Relaxed point defects in Sr2SiIr (Amm2)

Each is one defect in a periodic cell, named by the atoms that it adds and removes. Nearby atoms may have rearranged, and its site needn't be the most stable one. Unless it was free, the lattice is the bulk crystal's, which may come from another functional.

One Sr vacancy (Ir12Si12Sr23), relaxed in r2SCAN+rVV10:
47
Lattice="0 0 10.7797 -8.425 -7.212 5.3898 16.8499 0 -21.5594" pbc="T T T"
Si 16.714 0 -21.024
Si 12.713 -2.45 -15.912
Sr 15.009 0 -14.821
Sr 10.53 -4.434 -14.457
Sr 12.911 -2.224 -12.468
Ir 6.488 -4.788 -11.362
Ir 10.53 0 -11.43
Ir 14.684 0 -11.273
Si 8.599 -4.756 -10.414
Si 8.504 0 -10.298
Si 12.557 0 -10.298
Sr 6.331 -2.471 -9.257
Sr 10.53 -2.39 -9.212
Sr 8.7 -5.054 -7.092
Sr 4.486 -4.987 -7.079
Sr 8.257 0 -7.051
Sr 12.804 0 -7.051
Ir 10.53 -2.463 -6.008
Ir 6.148 -2.423 -5.973
Si 8.347 -2.45 -5.132
Si 4.037 -2.455 -5.024
Sr 6.052 0 -4.042
Sr 10.53 0 -4.019
Sr 6.305 -4.74 -3.867
Sr 2.105 -4.821 -3.823
Sr 0.275 -2.157 -1.702
Sr 3.936 -2.157 -1.702
Sr 8.15 -2.224 -1.689
Ir -2.277 -4.788 -0.583
Ir 2.105 -4.748 -0.618
Ir 6.377 0 -0.493
Si -0.078 -4.761 0.257
Si 4.288 -4.761 0.257
Si 4.347 0 0.536
Ir 2.105 0 0.821
Sr -2.12 -2.471 1.523
Sr 2.105 -2.777 1.712
Sr -4.489 -5.054 3.688
Sr -0.275 -4.987 3.701
Sr 0.206 0 3.802
Sr 4.005 0 3.802
Ir -1.937 -2.423 4.807
Si 0.174 -2.455 5.755
Ir 2.105 -1.28 6.241
Sr -2.094 -4.74 6.913
Si -4.388 -4.756 11.145
Ir -6.32 -5.931 11.631

One Ir vacancy (Ir11Si12Sr24), relaxed in r2SCAN+rVV10:
47
Lattice="0 0 10.7797 -8.425 -7.212 5.3898 16.8499 0 -21.5594" pbc="T T T"
Si 16.772 0 -21.049
Sr 16.817 0 -17.777
Si 12.622 -2.399 -15.7
Sr 10.531 -4.912 -14.664
Sr 14.721 0 -14.635
Sr 8.461 -2.419 -12.356
Sr 12.601 -2.419 -12.356
Ir 6.307 -4.804 -11.292
Ir 10.531 -4.836 -11.314
Ir 10.531 0 -11.322
Ir 14.682 0 -11.307
Si 8.422 -4.816 -10.298
Si 8.464 0 -10.313
Si 12.599 0 -10.313
Sr 10.531 -2.465 -9.193
Sr 6.313 -2.396 -9.223
Sr 4.176 -4.793 -6.967
Sr 8.276 -4.784 -6.964
Sr 8.443 0 -6.979
Sr 12.62 0 -6.979
Ir 10.531 -2.499 -5.923
Ir 6.33 -2.408 -5.902
Si 4.215 -2.396 -4.908
Si 8.441 -2.399 -4.921
Sr 6.341 0 -3.856
Sr 6.325 -4.816 -3.833
Sr 2.106 -4.747 -3.804
Sr 10.531 0 -3.816
Sr -0.149 -2.428 -1.574
Sr 4.362 -2.428 -1.574
Ir -2.095 -4.804 -0.512
Ir 2.106 -4.713 -0.533
Ir 6.381 0 -0.527
Si 0.016 -4.813 0.469
Si 4.197 -4.813 0.469
Si 4.29 0 0.51
Sr 2.106 -2.3 1.506
Sr -2.1 -2.396 1.557
Sr -4.063 -4.784 3.816
Sr 0.036 -4.793 3.813
Sr 4.245 0 3.782
Ir -2.118 -2.408 4.877
Ir 2.106 -2.376 4.856
Si -0.003 -2.396 5.872
Sr 2.106 0 6.827
Sr -2.112 -4.816 6.947
Si -4.21 -4.816 11.262

One Si vacancy (Ir12Si11Sr24), relaxed in r2SCAN+rVV10:
47
Lattice="0 0 10.7797 -8.425 -7.212 5.3898 16.8499 0 -21.5594" pbc="T T T"
Si 12.636 -2.343 -15.688
Sr 14.769 0 -14.693
Sr 10.496 -4.705 -14.578
Sr 8.425 -2.422 -12.305
Sr 12.571 -2.447 -12.311
Ir 6.31 -4.803 -11.313
Ir 10.54 -4.803 -11.313
Ir 10.806 0 -10.883
Ir 15.519 0 -10.635
Si 8.425 0 -10.454
Si 13.154 0 -10.541
Si 8.425 -4.884 -10.341
Sr 6.33 -2.478 -9.189
Sr 10.52 -2.478 -9.189
Sr 8.425 0 -7.062
Sr 12.64 0 -7.116
Sr 4.146 -4.765 -6.922
Sr 8.425 -4.9 -6.845
Ir 6.316 -2.411 -5.915
Ir 10.534 -2.411 -5.915
Si 4.214 -2.343 -4.908
Si 8.425 -2.341 -4.917
Sr 6.297 0 -3.851
Sr 10.553 0 -3.851
Sr 2.095 -4.734 -3.799
Sr 6.354 -4.705 -3.798
Sr 4.279 -2.447 -1.532
Sr 0 -2.312 -1.455
Ir -2.109 -4.801 -0.525
Ir 2.109 -4.801 -0.525
Ir 6.044 0 -0.103
Ir 1.331 0 0.144
Si 3.696 0 0.238
Si 0 -4.871 0.473
Si 4.211 -4.869 0.482
Sr -2.071 -2.507 1.591
Sr 2.071 -2.507 1.591
Sr 0 0 3.494
Sr 4.21 0 3.664
Sr -4.146 -4.765 3.858
Sr 0 -4.79 3.865
Ir -2.115 -2.409 4.856
Ir 2.115 -2.409 4.856
Si 0 -2.328 5.829
Sr 2.081 0 6.867
Sr -2.095 -4.734 6.981
Si -4.211 -4.869 11.262
